Relaxed crystal structures

CoNi5 (P4/mmm), relaxed in r2SCAN:
{"group": "P4/mmm", "cell": {"a": 2.45, "c": 10.532}, "sites": [["Co", "1a", 0, 0, 0], ["Ni", "1d", 0.5, 0.5, 0.5], ["Ni", "2g", 0, 0, 0.3349], ["Ni", "2h", 0.5, 0.5, 0.1672]]}

CoPd9 (P4/mmm), relaxed in r2SCAN:
{"group": "P4/mmm", "cell": {"a": 2.736, "c": 19.5}, "sites": [["Co", "1a", 0, 0, 0], ["Pd", "2h", 0.5, 0.5, 0.0898], ["Pd", "2g", 0, 0, 0.194], ["Pd", "2h", 0.5, 0.5, 0.2964], ["Pd", "2g", 0, 0, 0.3982], ["Pd", "1d", 0.5, 0.5, 0.5]]}

YCoNi4 (Cmmm), relaxed in r2SCAN:
{"group": "Cmmm", "cell": {"a": 4.958, "b": 8.268, "c": 3.933}, "sites": [["Y", "2a", 0, 0, 0], ["Co", "2c", 0.5, 0, 0.5], ["Ni", "4f", 0.25, 0.25, 0.5], ["Ni", "4i", 0, 0.3389, 0]]}

HfTa2Co9 (R-3m), relaxed in r2SCAN:
{"group": "R-3m", "cell": {"a": 5.178, "c": 18.866}, "sites": [["Hf", "3a", 0, 0, 0], ["Ta", "6c", 0, 0, 0.2168], ["Co", "9e", 0.5, 0, 0], ["Co", "18h", 0.1565, 0.8435, 0.5555]]}
